Relaxed surfaces of LaPd2Ge (Pnma)

Miller indices refer to the conventional cell with roughly a = 7.7 Å, b = 7.0 Å, c = 5.8 Å. A slab's termination, or an adsorbate's site, needn't be the most stable one. Unless it was free, the lattice is the bulk crystal's, which may come from another functional.

A (101) slab with C added as an adsorbate (1 C, 8 Ge, 8 La and 16 Pd atoms), relaxed in RPBE with the first 17 atoms held:
33
Lattice="7.1081 0 0 0 9.8649 0 0 0 23.9719" pbc="T T F"
La 5.331 7.805 6.73
La 1.777 3.136 7.016
Ge 1.777 6.35 7.148
Pd 3.959 0.854 7.297
Pd 6.703 0.854 7.297
Ge 5.331 3.034 8
Pd 3.924 5.237 8.048
Pd 6.738 5.237 8.048
Ge 1.777 0.264 8.363
Pd 0.368 8.033 8.728
Pd 3.186 8.033 8.728
Pd 0.375 2.625 9.616
Pd 3.179 2.625 9.616
Ge 5.331 6.969 9.685
La 5.331 0.359 9.901
La 1.777 5.67 10.312
La 5.331 4.195 11.16
La 1.777 9.494 11.529
Ge 1.777 2.916 11.775
Pd 3.919 7.284 11.847
Pd 6.743 7.284 11.847
Pd 3.895 1.732 12.599
Pd 6.767 1.732 12.599
Ge 5.331 9.56 13.085
Pd 0.335 4.544 13.42
Pd 3.219 4.544 13.42
Ge 1.777 6.764 13.424
C 5.331 4.562 13.944
Pd 0.424 8.99 14.159
Pd 3.13 8.99 14.159
La 5.331 6.824 14.589
La 1.777 1.951 14.719
Ge 5.331 2.768 14.676

A (101) slab with C added as an adsorbate (1 C, 8 Ge, 8 La and 16 Pd atoms), relaxed in RPBE with the first 17 atoms held:
33
Lattice="7.1081 0 0 0 9.8649 0 0 0 23.9719" pbc="T T F"
La 5.331 7.805 6.73
La 1.777 3.136 7.016
Ge 1.777 6.35 7.148
Pd 3.959 0.854 7.297
Pd 6.703 0.854 7.297
Ge 5.331 3.034 8
Pd 3.924 5.237 8.048
Pd 6.738 5.237 8.048
Ge 1.777 0.264 8.363
Pd 0.368 8.033 8.728
Pd 3.186 8.033 8.728
Pd 0.375 2.625 9.616
Pd 3.179 2.625 9.616
Ge 5.331 6.969 9.685
La 5.331 0.359 9.901
La 1.777 5.67 10.312
La 5.331 4.195 11.16
La 1.845 9.534 11.619
Ge 1.775 2.88 11.795
Pd 6.78 7.295 11.824
Pd 3.996 7.25 11.916
Pd 6.689 1.68 12.521
Pd 3.877 1.806 12.797
Ge 5.247 9.489 13.132
Pd 0.34 4.734 13.221
Pd 3.162 4.637 13.37
Ge 1.846 6.853 13.428
Pd 0.361 8.979 14.177
Pd 3.123 8.902 14.278
Ge 5.14 3.376 14.35
La 5.544 6.52 14.654
La 1.236 2.453 14.905
C 6.613 4.194 15.238

A (101) slab (8 Ge, 8 La and 16 Pd atoms), relaxed in RPBE with the first 17 atoms held:
32
Lattice="7.1081 0 0 0 9.8649 0 0 0 23.9719" pbc="T T F"
La 5.331 7.805 6.73
La 1.777 3.136 7.016
Ge 1.777 6.35 7.148
Pd 3.959 0.854 7.297
Pd 6.703 0.854 7.297
Ge 5.331 3.034 8
Pd 3.924 5.237 8.048
Pd 6.738 5.237 8.048
Ge 1.777 0.264 8.363
Pd 0.368 8.033 8.728
Pd 3.186 8.033 8.728
Pd 0.375 2.625 9.616
Pd 3.179 2.625 9.616
Ge 5.331 6.969 9.685
La 5.331 0.359 9.901
La 1.777 5.67 10.312
La 5.331 4.195 11.16
La 1.777 9.514 11.569
Ge 1.777 2.9 11.791
Pd 3.927 7.242 11.855
Pd 6.735 7.242 11.855
Pd 3.923 1.843 12.755
Pd 6.74 1.843 12.755
Ge 5.331 9.604 13.092
Pd 0.37 4.636 13.427
Pd 3.184 4.636 13.427
Ge 1.777 6.839 13.474
Pd 0.404 9.022 14.173
Pd 3.15 9.022 14.173
Ge 5.331 3.533 14.325
La 5.331 6.745 14.459
La 1.777 2.061 14.745

A (101) slab with CH3 added as an adsorbate (1 C, 8 Ge, 3 H, 8 La and 16 Pd atoms), relaxed in RPBE with the first 17 atoms held:
36
Lattice="7.1081 0 0 0 9.8649 0 0 0 23.9719" pbc="T T F"
La 5.331 7.805 6.73
La 1.777 3.136 7.016
Ge 1.777 6.35 7.148
Pd 3.959 0.854 7.297
Pd 6.703 0.854 7.297
Ge 5.331 3.034 8
Pd 3.924 5.237 8.048
Pd 6.738 5.237 8.048
Ge 1.777 0.264 8.363
Pd 0.368 8.033 8.728
Pd 3.186 8.033 8.728
Pd 0.375 2.625 9.616
Pd 3.179 2.625 9.616
Ge 5.331 6.969 9.685
La 5.331 0.359 9.901
La 1.777 5.67 10.312
La 5.331 4.195 11.16
La 1.777 9.509 11.559
Ge 1.778 2.903 11.77
Pd 6.737 7.246 11.843
Pd 3.927 7.255 11.844
Pd 3.917 1.836 12.713
Pd 6.744 1.831 12.698
Ge 5.322 9.61 13.08
Pd 0.364 4.616 13.48
Pd 3.179 4.62 13.475
Ge 1.774 6.825 13.472
Pd 0.402 9.035 14.16
Pd 3.141 9.032 14.169
Ge 5.323 3.449 14.296
La 5.327 6.785 14.408
La 1.771 2.045 14.714
H 5.808 1.839 16.35
C 5.349 2.835 16.268
H 4.336 2.768 16.697
H 5.914 3.553 16.881
